Relaxed crystal structures

In4Sb3As (I-42m), relaxed in HSEsol:
{"group": "I-42m", "cell": {"a": 6.37, "c": 12.723}, "sites": [["In", "8i", 0.2387, 0.2387, 0.3791], ["Sb", "2a", 0, 0, 0], ["Sb", "4d", 0, 0.5, 0.25], ["As", "2b", 0, 0, 0.5]]}
